Relaxed structures from a DFT study of an N vacancy near the interface of Al2O3 on Al0.25Ga0.75N(0001)

They can include metastable forms and reference structures, such as a clean host or a free molecule. Learned potentials proposed many of the starting structures, and made any amorphous part.

A periodic cell (Al142Ga112H8N149O158, charge +2, net moment 1 μB), relaxed in HSE06:
569
Lattice="11.037 11.47 0 -11.92 11.47 0 -0.3357 -0.4538 23.5157" pbc="T T T"
N -8.433 12.356 0.016
N 3.046 12.361 0.022
N 2.527 3.997 0.119
N -0.534 4.794 0.113
N -3.644 5.495 0.074
N 0.798 10.092 0.086
N -6.347 14.649 0.051
N 5.13 14.651 0.053
N 2.084 15.471 0.119
N -0.975 16.268 0.112
N -4.082 16.966 0.073
N 0.356 21.563 0.065
N 0.353 1.683 0.202
N 4.707 6.29 0.207
N -4.565 8.594 0.19
N 6.918 8.594 0.191
N -0.089 13.16 0.206
N -3.201 13.871 0.157
N 8.277 13.869 0.156
N 4.264 17.762 0.206
N 1.733 7.077 0.288
N -1.448 7.841 0.333
N -7.537 9.33 0.252
N 3.945 9.33 0.257
N -2.373 10.924 0.331
N 9.111 10.924 0.329
N -5.391 11.634 0.321
N 6.089 11.635 0.324
N 1.289 18.553 0.281
N -1.883 19.316 0.327
Ga -1.007 3.002 0.745
Ga 2.579 10.629 0.724
Al -6.755 12.93 0.724
Al 4.733 12.934 0.724
Ga -9.741 13.646 0.717
Ga 1.74 13.659 0.716
Ga -1.455 14.49 0.744
Ga -4.58 15.192 0.682
Ga 6.902 15.187 0.681
Ga 1.216 5.241 0.797
Ga -1.917 5.989 0.799
Ga -4.949 6.763 0.776
Al 3.489 7.57 0.841
Ga 0.345 8.332 0.815
Ga -8.918 10.625 0.754
Ga -0.541 11.354 0.771
Ga -7.603 15.932 0.762
Ga 3.874 15.939 0.762
Ga 0.774 16.73 0.795
Ga -2.354 17.475 0.801
Ga -5.384 18.234 0.775
Al 3.039 19.047 0.843
Ga -0.09 19.825 0.849
Ga -0.967 22.81 0.804
Ga -2.827 9.092 0.891
Ga 8.667 9.096 0.894
Al -5.824 9.837 0.857
Al 5.669 9.837 0.856
Al -3.65 12.196 0.875
Al 7.84 12.189 0.879
N -0.969 2.97 2.704
N 4.308 4.492 2.727
N -4.964 6.799 2.736
N 6.516 6.799 2.736
N 3.392 7.562 2.736
N -5.826 9.892 2.747
N 5.654 9.892 2.749
N -8.935 10.67 2.719
N 2.553 10.669 2.737
N 10.942 11.372 2.75
N -6.757 12.865 2.673
N 4.722 12.863 2.677
N -9.774 13.64 2.698
N 1.705 13.64 2.703
N -1.412 14.442 2.706
N -4.529 15.197 2.69
N 6.951 15.195 2.688
N 3.866 15.962 2.728
N 2.95 19.032 2.733
N 1.232 5.303 2.758
N -1.873 6.011 2.763
N 0.383 8.302 2.804
N -2.763 9.092 2.816
N 8.72 9.092 2.814
N -0.544 11.379 2.76
N -3.686 12.155 2.76
N 7.794 12.153 2.761
N 0.791 16.774 2.755
N -2.315 17.486 2.761
N -0.054 19.779 2.792
Ga 0.8 10.113 3.174
Ga 0.36 1.696 3.349
Ga 2.546 3.969 3.335
Ga -3.66 5.5 3.346
Ga 4.754 6.276 3.346
Ga -7.622 9.368 3.342
Ga 3.881 9.352 3.332
Al -5.433 11.654 3.33
Al 6.06 11.656 3.332
Al -8.486 12.4 3.331
Al 3.001 12.419 3.325
Ga -0.08 13.191 3.336
Ga 8.288 13.945 3.348
Ga -3.196 13.952 3.346
Ga -6.288 14.663 3.314
Ga 5.192 14.671 3.308
Ga 2.102 15.458 3.339
Ga 4.301 17.758 3.347
Ga -0.536 4.74 3.372
Al 1.688 7.031 3.36
Ga -1.439 7.797 3.36
Ga -4.545 8.577 3.399
Ga 6.956 8.575 3.395
Ga -2.344 10.889 3.373
Ga 9.161 10.89 3.388
Ga -0.976 16.228 3.372
Ga -4.092 16.974 3.351
Al 1.234 18.519 3.369
Ga -1.855 19.279 3.376
Ga 0.361 21.587 3.394
N -5.408 11.647 5.235
N 6.075 11.649 5.239
N 0.309 1.722 5.31
N -2.701 2.478 5.311
N 2.546 3.971 5.291
N -0.555 4.707 5.338
N -3.679 5.544 5.305
N -6.69 6.316 5.307
N 4.79 6.316 5.308
N 1.67 7.033 5.267
N -1.459 7.835 5.321
N -7.643 9.387 5.295
N 3.842 9.377 5.29
N -10.657 10.127 5.341
N -2.317 10.834 5.335
N 9.169 10.839 5.343
N -8.52 12.366 5.251
N 2.958 12.379 5.251
N -0.128 13.2 5.305
N -3.138 13.944 5.312
N -6.278 14.683 5.276
N 5.199 14.694 5.272
N 2.096 15.445 5.295
N -0.994 16.184 5.335
N -4.111 17.013 5.308
N 1.221 18.506 5.27
N -1.886 19.309 5.33
N -4.492 8.563 5.353
N 6.992 8.557 5.35
Ga 2.093 2.183 5.944
Al -0.978 2.95 5.945
Ga -4.066 3.732 5.915
Ga 4.321 4.501 5.89
Ga -1.902 5.988 5.923
Al -4.959 6.807 5.908
Al 6.532 6.802 5.908
Ga -8.056 7.585 5.913
Ga 3.442 7.569 5.928
Al -2.764 9.081 5.939
Al 8.742 9.086 5.929
Ga -5.859 9.867 5.912
Ga 5.676 9.865 5.915
Al -8.933 10.631 5.922
Ga -3.678 12.17 5.927
Ga 7.852 12.151 5.924
Ga -6.757 12.901 5.898
Ga 4.769 12.928 5.903
Al -1.434 14.463 5.948
Ga -4.513 15.209 5.916
Ga 3.873 15.986 5.89
Ga 0.779 16.733 5.949
Ga -2.32 17.504 5.919
Ga -0.096 19.799 5.934
Ga -0.09 -0.082 5.961
Ga 1.224 5.208 5.954
Ga 0.285 8.108 5.995
Al 2.784 10.703 5.993
Ga -0.698 11.539 6.025
Ga 1.656 13.684 5.96
N 4.269 4.497 7.829
N -4.946 6.808 7.794
N 6.532 6.808 7.795
N -2.726 9.099 7.826
N 8.751 9.1 7.824
N -8.913 10.609 7.822
N 2.564 10.607 7.819
N -6.761 12.917 7.848
N 4.714 12.915 7.848
N 3.827 15.966 7.829
N -0.059 -0.049 7.917
N 2.057 2.23 7.92
N -0.981 2.908 7.855
N -4.043 3.701 7.866
N 1.25 5.229 7.922
N -1.861 6.015 7.859
N -8.047 7.624 7.865
N 3.432 7.622 7.868
N 0.348 8.317 7.877
N -5.894 9.878 7.858
N 5.581 9.878 7.855
N -0.499 11.419 7.914
N -3.635 12.174 7.879
N 7.84 12.177 7.881
N 1.615 13.699 7.924
N -1.42 14.372 7.853
N -4.482 15.17 7.866
N 0.808 16.697 7.923
N -2.303 17.482 7.86
N -0.095 19.787 7.882
Ga -6.724 6.302 8.416
Ga 4.767 6.29 8.42
Ga -4.53 8.616 8.442
Ga 6.967 8.616 8.443
Ga -6.293 14.704 8.44
Ga 5.185 14.713 8.444
Al 0.33 1.689 8.545
Al -2.73 2.449 8.461
Al 2.575 3.965 8.484
Ga -0.575 4.714 8.512
Ga -3.645 5.522 8.473
Ga 1.697 7.038 8.527
Ga -1.446 7.788 8.525
Al -7.626 9.38 8.468
Al 3.872 9.363 8.486
Ga -10.671 10.096 8.536
Ga 0.807 10.093 8.54
Ga -2.311 10.877 8.521
Ga 9.196 10.886 8.502
Ga -5.429 11.663 8.506
Ga 6.064 11.664 8.508
Ga -8.527 12.391 8.511
Ga 2.958 12.418 8.533
Al -3.174 13.923 8.463
Al 2.131 15.452 8.485
Ga -1.013 16.197 8.509
Ga -4.077 16.994 8.469
Ga 1.236 18.529 8.508
Ga -1.861 19.265 8.506
Al -0.108 13.181 8.563
N -2.702 2.472 10.341
N -6.708 6.279 10.333
N 4.77 6.28 10.335
N -3.142 13.94 10.341
N 2.653 3.983 10.39
N -3.666 5.538 10.416
N -4.538 8.701 10.371
N 6.937 8.701 10.372
N -7.623 9.416 10.362
N 3.853 9.415 10.366
N -2.26 10.883 10.449
N 9.215 10.884 10.446
N -6.316 14.742 10.372
N 5.162 14.74 10.374
N 2.211 15.45 10.39
N -4.109 17.008 10.415
N 0.304 1.684 10.493
N -0.603 4.702 10.475
N 1.694 7.031 10.481
N -1.415 7.762 10.455
N -10.628 10.044 10.499
N 0.851 10.044 10.486
N -5.457 11.679 10.462
N 6.018 11.677 10.462
N -8.552 12.364 10.477
N 2.925 12.363 10.482
N -0.137 13.151 10.496
N -1.043 16.168 10.474
N 1.254 18.5 10.477
N -1.858 19.23 10.45
Ga -4.073 3.716 10.921
Ga 1.235 5.196 10.899
Ga -4.516 15.188 10.919
Ga 0.793 16.675 10.893
Al -1.021 2.931 11.046
Al 4.385 4.561 10.991
Ga -4.976 6.867 10.965
Ga 6.507 6.867 10.965
Ga -7.983 7.6 10.972
Ga 3.501 7.596 10.982
Ga -2.737 9.107 11.013
Ga 8.75 9.108 11.004
Al -5.887 9.91 10.991
Al 5.598 9.91 10.995
Ga -6.799 12.986 11.03
Ga 4.687 12.986 11.037
Al -1.465 14.407 11.05
Al 3.943 16.034 10.991
Ga 2.084 2.229 11.071
Al -8.926 10.602 11.111
Al 2.555 10.601 11.115
Ga -3.642 12.164 11.063
Ga 7.844 12.159 11.059
Ga 1.644 13.708 11.082
Ga -0.101 19.727 11.147
Ga -1.941 6.007 11.181
Ga 0.34 8.254 11.157
Ga -11.977 11.286 11.186
Ga -0.501 11.287 11.194
Ga -2.382 17.484 11.175
H -3.587 12.172 12.6
H 7.872 12.185 12.598
O 1.158 4.993 12.723
O -4.868 7.356 12.722
O 6.608 7.356 12.724
O -6.145 9.911 12.728
O 5.327 9.913 12.729
O -4.584 14.83 12.746
O 6.893 14.834 12.748
O 0.72 16.464 12.718
O -7.592 7.481 12.77
O 3.883 7.481 12.776
O -2.399 8.956 12.824
O -7.183 13.495 12.843
O 4.292 13.492 12.844
O -7.177 16.234 12.751
O 4.299 16.231 12.752
O -2.842 20.427 12.822
O -1.074 2.981 12.868
O -8.886 10.786 12.904
O 2.588 10.781 12.902
O -1.516 14.449 12.869
O 1.878 2.432 12.989
O -2.47 6.113 13.007
O 0.243 7.87 13.045
O -0.232 10.719 12.983
O 1.433 13.901 12.992
O -2.914 17.58 13.005
O -0.201 19.342 13.045
O -0.679 22.198 12.988
Al -3.314 7.647 13.565
Al -6.226 14.852 13.63
Al 5.25 14.851 13.632
Al -3.753 19.117 13.562
Al 0.51 3.564 13.672
Al -6.149 8.298 13.696
Al 5.331 8.299 13.7
Al 0.061 15.048 13.676
Al -2.724 2.849 13.754
Al 4.004 6.04 13.802
Al 0.843 6.37 13.794
Al -7.315 10.739 13.837
Al 4.16 10.741 13.841
Al -3.167 14.32 13.755
Al 3.559 17.513 13.797
Al 0.401 17.844 13.788
Al -1.336 20.663 13.949
Al -0.897 9.187 13.959
Al -8.593 13.631 13.985
Al 2.881 13.63 13.989
Al 1.142 11.147 14.194
Al -10.336 11.15 14.19
O -0.362 5.352 14.597
O -3.222 12.746 14.62
O 8.258 12.746 14.621
O -0.8 16.811 14.589
O 1.976 17.639 14.647
O 2.419 6.169 14.65
Al -2.141 5.704 14.799
O -4.502 8.563 14.754
O 6.975 8.564 14.754
O -6.366 11.872 14.814
O 5.113 11.873 14.816
O -7.762 14.997 14.845
O 3.716 14.992 14.846
Al -2.582 17.173 14.796
O -6.364 6.782 14.91
O 5.113 6.785 14.914
O -7.228 9.308 14.866
O 4.249 9.309 14.867
O -1.873 7.602 14.987
O -8.808 12.149 14.987
O 2.671 12.142 14.983
O -2.317 19.067 14.986
O 0.45 0.797 15.071
O -2.449 3.956 15.052
O 0.747 9.637 15.121
O -1.994 10.194 15.115
O 9.486 10.194 15.116
O 0.006 12.261 15.071
O -5.215 14.381 15.08
O 6.262 14.38 15.081
O -2.889 15.424 15.053
O 0.307 21.113 15.12
Al -1.748 11.916 15.265
Al 9.735 11.916 15.263
O 0.847 3.352 15.404
Al -4.866 12.553 15.435
Al 6.615 12.552 15.436
O 0.407 14.816 15.404
O -3.947 5.855 15.531
O -4.392 17.322 15.53
Al -3.464 9.544 15.841
Al 8.018 9.542 15.841
Al -4.962 7.24 16.008
Al 6.521 7.24 16.01
Al -3.971 4.14 16.182
Al -4.413 15.609 16.183
Al -0.112 4.743 16.332
Al -0.556 16.209 16.331
Al 2.365 6.347 16.421
O -4.196 11.013 16.409
O 7.282 11.01 16.407
Al -7.395 12.221 16.353
Al 4.087 12.22 16.356
Al 1.921 17.817 16.419
Al 0.555 1.932 16.561
Al -7.445 9.028 16.555
Al 4.037 9.028 16.556
Al 0.112 13.399 16.56
Al -7.564 15.326 16.589
Al 3.914 15.325 16.588
O -8.959 8.098 16.729
O 2.523 8.099 16.733
O -1.162 1.291 16.781
O -1.725 5.692 16.822
Al 0.993 9.1 16.773
O -1.604 12.757 16.783
O -2.166 17.156 16.814
Al 0.55 20.573 16.77
O 0.747 6.148 16.862
Al -1.829 7.471 16.91
O 0.303 17.613 16.858
Al -2.27 18.936 16.91
O -3.484 8.176 16.98
O -5.761 12.805 17.033
O 5.72 12.802 17.035
O -3.927 19.641 16.978
O -8.1 13.731 17.131
O 3.379 13.728 17.131
O -6.164 7.945 17.222
O 5.314 7.946 17.226
O -5.986 15.886 17.229
O 5.492 15.885 17.227
O 3.272 5.11 17.294
O -0.668 8.774 17.303
O -7.522 10.659 17.298
O 3.956 10.658 17.302
O 2.828 16.578 17.291
O -1.112 20.243 17.302
O -0.201 3.418 17.56
O -0.642 14.883 17.559
O -2.985 3.706 17.669
O -3.426 15.174 17.67
Al -4.753 11.756 17.93
Al 6.729 11.753 17.93
Al -1.866 2.387 17.955
O -10.405 12.806 18.008
O 1.075 12.798 18.004
Al -2.307 13.855 17.956
O -9.916 9.803 18.36
O 1.564 9.8 18.365
Al -2.398 5.244 18.561
Al -2.839 16.714 18.561
O -3.429 12.57 18.653
O 8.049 12.575 18.65
Al -8.666 13.7 18.805
Al 2.813 13.7 18.805
O -1.75 7.113 18.867
Al -6.416 7.583 18.943
Al 5.065 7.584 18.946
O -2.195 18.569 18.859
Al -1.198 9.211 18.972
Al -6.033 16.015 19.047
Al 5.444 16.016 19.045
Al -1.636 20.689 18.971
O -5.576 10.705 19.087
O 5.903 10.705 19.09
Al -10.398 11.384 19.102
Al 1.079 11.382 19.1
O 2.105 3.593 19.226
Al 2.924 5.221 19.245
O -2.791 10.014 19.241
O 8.685 10.018 19.225
Al -7.396 10.568 19.211
Al 4.086 10.568 19.212
O -0.633 10.924 19.186
O 1.663 15.059 19.225
Al 2.481 16.691 19.242
O -1.075 22.4 19.182
Al 0.277 3.361 19.34
O 4.646 5.921 19.309
O -7.741 8.73 19.267
O 3.739 8.731 19.279
Al -0.166 14.83 19.34
O 4.204 17.389 19.305
O 1.678 6.565 19.361
O 1.237 18.032 19.355
O -0.927 2.066 19.485
O -0.842 4.84 19.517
Al 1.941 8.366 19.529
O -8.524 11.994 19.473
O 2.952 11.992 19.479
O -1.366 13.531 19.485
O -7.137 14.665 19.53
O 4.341 14.663 19.529
O -1.282 16.305 19.515
Al 1.497 19.836 19.524
O -3.956 5.118 19.577
Al -2.075 11.862 19.57
Al 9.403 11.865 19.568
O -4.397 16.587 19.577
Al -0.187 6.574 19.699
Al -4.375 9.603 19.727
Al 7.108 9.604 19.729
Al -0.63 18.044 19.695
O -4.994 8.014 19.814
O 6.485 8.016 19.816
O 0.112 8.434 19.966
O -0.331 19.899 19.955
O -10.339 11.122 21.02
O 1.137 11.12 21.028
O 0.54 3.523 21.224
O 3.036 5.042 21.179
O -7.499 10.528 21.192
O 3.98 10.53 21.198
O -5.217 13.465 21.232
O 6.26 13.469 21.233
O 0.098 14.988 21.225
O 2.595 16.51 21.176
O -9.44 8.584 21.345
O -2.634 11.998 21.299
O 8.841 11.998 21.294
O 2.039 8.585 21.356
O -8.517 13.671 21.433
O 2.961 13.671 21.437
Al -6.704 14.323 21.405
Al 4.774 14.327 21.405
O -6.135 16.144 21.43
O 5.341 16.146 21.43
O -2.558 3.765 21.483
Al -3.901 5.04 21.508
O -0.669 6.291 21.467
O -4.255 9.671 21.502
O 7.228 9.673 21.502
Al -8.741 11.842 21.542
Al 2.74 11.846 21.534
O -2.998 15.234 21.481
Al -4.339 16.513 21.509
O -1.111 17.759 21.46
O -3.473 6.839 21.613
O -6.665 7.556 21.605
O 4.817 7.555 21.61
O -1.458 9.196 21.65
Al 0.465 9.514 21.618
O -3.91 18.309 21.611
O -1.902 20.666 21.631
Al 0.026 20.987 21.626
Al 2.235 3.552 21.743
Al -0.897 4.462 21.698
Al 1.792 15.025 21.743
Al -1.337 15.936 21.697
Al 4.463 5.808 21.849
Al -4.868 7.989 21.752
Al 6.619 7.99 21.755
Al -3.599 13.509 21.771
Al 7.88 13.506 21.772
Al 4.017 17.281 21.85
Al -7.819 8.921 21.898
Al 3.668 8.918 21.892
Al -1.865 7.455 22.013
Al -2.745 10.392 22.018
Al 8.742 10.393 22.023
Al -2.299 18.929 22.014
H 0.011 1.206 22.698
H -0.431 12.694 22.701
H 1.373 6.641 22.783
H -5.702 11.161 22.812
H 5.784 11.162 22.816
H 0.922 18.126 22.777
